Relaxed structures from a DFT study of the etch step *Hf + *NH2 + HF(g) + H2O(g) → *Hf-F + H2O(g) + NH3(g) (HF turning NH2 into NH3, with H2O as the proton's relay) on aminated monoclinic HfO2(001), with 3.8 bridging NH2 and 3.8 bridging OH per nm²

They can include metastable forms and reference structures, such as a clean host or a free molecule. Learned potentials proposed many of the starting structures, and made any amorphous part.

A slab (FH27Hf32N8O65), relaxed in r2SCAN+rVV10 with the first 40 atoms held:
133
Lattice="10.179 0 0 0 10.3684 0 0 0 27.5" pbc="T T F"
H 9.373 1.047 6
H 4.284 1.05 6.001
H 4.287 6.232 6
H 9.374 6.232 6.001
H 3.098 2.048 6.49
H 8.188 2.046 6.488
H 3.101 7.231 6.486
H 8.187 7.23 6.488
N 3.767 1.36 6.815
N 8.857 1.359 6.814
N 3.769 6.543 6.813
N 8.856 6.543 6.815
O 4.429 3.962 7.258
O 9.518 3.962 7.258
O 4.428 9.146 7.258
O 9.518 9.146 7.258
H 0.518 0.019 7.366
H 5.608 0.019 7.365
H 0.519 5.203 7.365
H 5.607 5.203 7.37
O 1.145 0.739 7.639
O 6.234 0.739 7.64
O 1.146 5.925 7.638
O 6.234 5.923 7.642
Hf 2.993 4.974 8.156
Hf 8.082 4.974 8.157
Hf 2.992 10.159 8.157
Hf 8.082 10.158 8.157
Hf 5.071 2.413 8.383
Hf 10.161 2.412 8.382
Hf 5.071 7.597 8.383
Hf 10.16 7.596 8.383
O 1.775 3.385 8.637
O 6.864 3.384 8.637
O 1.775 8.568 8.637
O 6.864 8.569 8.637
O 3.574 1.24 9.471
O 8.664 1.239 9.47
O 3.574 6.424 9.47
O 8.663 6.423 9.471
O 4.038 3.897 9.772
O 9.129 3.898 9.773
O 4.04 9.082 9.774
O 9.125 9.079 9.78
O 0.784 1.685 10.322
O 5.873 1.69 10.329
O 0.785 6.87 10.323
O 5.87 6.877 10.329
Hf 2.463 2.775 10.653
Hf 7.555 2.778 10.657
Hf 2.466 7.957 10.653
Hf 7.549 7.963 10.663
Hf 4.707 0.22 11.112
Hf 9.786 0.224 11.109
Hf 4.697 5.406 11.108
Hf 9.783 5.412 11.11
O 1.312 4.297 11.37
O 6.409 4.3 11.366
O 1.314 9.473 11.37
O 6.417 9.486 11.38
O 3.134 1.332 12.04
O 3.128 6.517 12.045
O 8.214 6.521 12.05
O 8.214 1.332 12.053
O 3.617 3.842 12.324
O 8.712 3.84 12.327
O 3.627 9.021 12.327
O 8.717 9.03 12.354
O 0.349 0.878 12.995
O 5.431 0.864 13.025
O 0.339 6.071 13.014
O 5.431 6.052 13.009
Hf 2.046 4.948 13.264
Hf 7.151 4.952 13.265
Hf 2.054 10.129 13.259
Hf 7.158 10.14 13.296
Hf 4.278 2.4 13.709
Hf 9.373 2.39 13.719
Hf 4.296 7.583 13.714
Hf 9.375 7.598 13.741
O 0.881 3.474 14.036
O 5.969 3.476 14.027
O 6 8.638 14.028
O 0.887 8.665 14.058
O 2.697 1.273 14.594
O 7.798 1.29 14.632
O 2.713 6.46 14.608
O 7.801 6.466 14.617
O 3.176 3.936 14.892
O 8.27 3.942 14.891
O 3.192 9.116 14.886
O 8.289 9.15 14.961
O 4.922 1.838 15.738
O 10.058 1.785 15.712
O 4.964 6.99 15.748
O 10.066 6.981 15.762
Hf 1.673 2.737 15.977
Hf 6.738 2.764 15.967
Hf 1.701 7.909 15.973
Hf 6.767 7.947 15.984
Hf 3.753 0.203 16.203
Hf 3.753 5.378 16.221
Hf 8.841 5.381 16.226
Hf 8.819 0.266 16.337
O 0.519 4.426 16.697
O 5.612 4.461 16.705
O 5.602 9.63 16.655
O 0.529 9.569 16.769
H 6.22 0.007 16.931
H 1.166 10.328 16.943
H 1.144 5.141 16.988
H 6.239 5.179 16.99
O 2.289 1.175 17.114
O 7.256 1.198 17.112
O 2.316 6.379 17.139
O 7.418 6.409 17.145
N 2.986 3.786 17.543
N 8.066 3.792 17.541
N 3.026 8.972 17.533
N 8.028 8.996 17.611
H 3.728 8.288 17.792
H 3.659 3.096 17.856
H 8.734 3.105 17.873
H 8.602 8.22 17.918
F 9.617 1.142 18.387
H 2.468 4.078 18.364
H 7.533 4.084 18.352
H 2.585 9.266 18.396
H 7.463 9.284 18.402
H 0.474 9.268 18.467
H 10.035 0.415 18.952
O 0.446 9.587 19.411
H 9.975 9.04 19.863

A slab (FH27Hf32N8O65), relaxed in r2SCAN+rVV10 with the first 40 atoms held:
133
Lattice="10.179 0 0 0 10.3684 0 0 0 27.5" pbc="T T F"
H 9.373 1.047 6
H 4.284 1.05 6.001
H 4.287 6.232 6
H 9.374 6.232 6.001
H 3.098 2.048 6.49
H 8.188 2.046 6.488
H 3.101 7.231 6.486
H 8.187 7.23 6.488
N 3.767 1.36 6.815
N 8.857 1.359 6.814
N 3.769 6.543 6.813
N 8.856 6.543 6.815
O 4.429 3.962 7.258
O 9.518 3.962 7.258
O 4.428 9.146 7.258
O 9.518 9.146 7.258
H 0.518 0.019 7.366
H 5.608 0.019 7.365
H 0.519 5.203 7.365
H 5.607 5.203 7.37
O 1.145 0.739 7.639
O 6.234 0.739 7.64
O 1.146 5.925 7.638
O 6.234 5.923 7.642
Hf 2.993 4.974 8.156
Hf 8.082 4.974 8.157
Hf 2.992 10.159 8.157
Hf 8.082 10.158 8.157
Hf 5.071 2.413 8.383
Hf 10.161 2.412 8.382
Hf 5.071 7.597 8.383
Hf 10.16 7.596 8.383
O 1.775 3.385 8.637
O 6.864 3.384 8.637
O 1.775 8.568 8.637
O 6.864 8.569 8.637
O 3.574 1.24 9.471
O 8.664 1.239 9.47
O 3.574 6.424 9.47
O 8.663 6.423 9.471
O 4.038 3.897 9.773
O 9.129 3.897 9.773
O 4.041 9.082 9.774
O 9.125 9.079 9.78
O 0.783 1.688 10.324
O 5.873 1.69 10.329
O 0.784 6.873 10.325
O 5.87 6.877 10.328
Hf 2.464 2.776 10.654
Hf 7.555 2.778 10.657
Hf 2.465 7.959 10.653
Hf 7.549 7.963 10.663
Hf 4.707 0.22 11.113
Hf 9.787 0.224 11.109
Hf 4.697 5.407 11.107
Hf 9.784 5.41 11.11
O 1.315 4.299 11.367
O 6.408 4.3 11.365
O 1.319 9.48 11.365
O 6.418 9.487 11.381
O 3.135 1.333 12.043
O 3.128 6.52 12.045
O 8.215 6.523 12.049
O 8.215 1.332 12.053
O 3.619 3.843 12.327
O 8.712 3.841 12.325
O 3.628 9.023 12.328
O 8.717 9.032 12.356
O 0.349 0.874 12.996
O 5.434 0.865 13.023
O 0.336 6.061 13.013
O 5.431 6.054 13.008
Hf 2.048 4.947 13.266
Hf 7.149 4.95 13.264
Hf 2.054 10.128 13.261
Hf 7.16 10.144 13.296
Hf 4.28 2.401 13.71
Hf 9.377 2.393 13.717
Hf 4.289 7.581 13.712
Hf 9.376 7.592 13.737
O 0.888 3.471 14.031
O 5.974 3.472 14.026
O 0.897 8.646 14.033
O 5.998 8.641 14.029
O 2.702 1.271 14.599
O 7.805 1.287 14.634
O 2.715 6.455 14.608
O 7.794 6.465 14.616
O 3.18 3.932 14.899
O 8.273 3.943 14.89
O 3.191 9.112 14.894
O 8.288 9.147 14.97
O 4.938 1.827 15.733
O 10.056 1.799 15.701
O 4.972 6.99 15.739
O 10.064 6.979 15.75
Hf 1.677 2.74 15.983
Hf 6.749 2.756 15.97
Hf 1.685 7.927 15.978
Hf 6.759 7.955 15.968
Hf 3.759 0.207 16.204
Hf 3.75 5.386 16.221
Hf 8.838 5.385 16.223
Hf 8.847 0.262 16.336
O 0.518 4.435 16.689
O 5.613 4.459 16.695
O 0.53 9.584 16.69
O 5.61 9.627 16.672
H 6.233 0.007 16.938
H 1.14 5.15 16.985
H 6.232 5.173 16.995
H 1.143 10.311 16.979
O 2.324 1.201 17.126
O 7.276 1.191 17.12
O 2.324 6.401 17.142
O 7.428 6.436 17.147
N 8.064 3.799 17.542
N 2.98 3.807 17.551
N 3.001 8.997 17.556
N 8.069 9.003 17.687
H 3.646 3.112 17.869
H 8.734 3.114 17.875
H 8.449 8.085 17.904
H 3.663 8.307 17.888
F 9.74 1.197 18.305
H 2.459 4.105 18.368
H 7.53 4.088 18.353
H 7.371 9.216 18.394
H 2.547 9.385 18.373
H 9.936 0.458 18.982
H 9.308 9.25 19.028
H 0.6 9.167 19.505
O 9.954 9.633 19.682
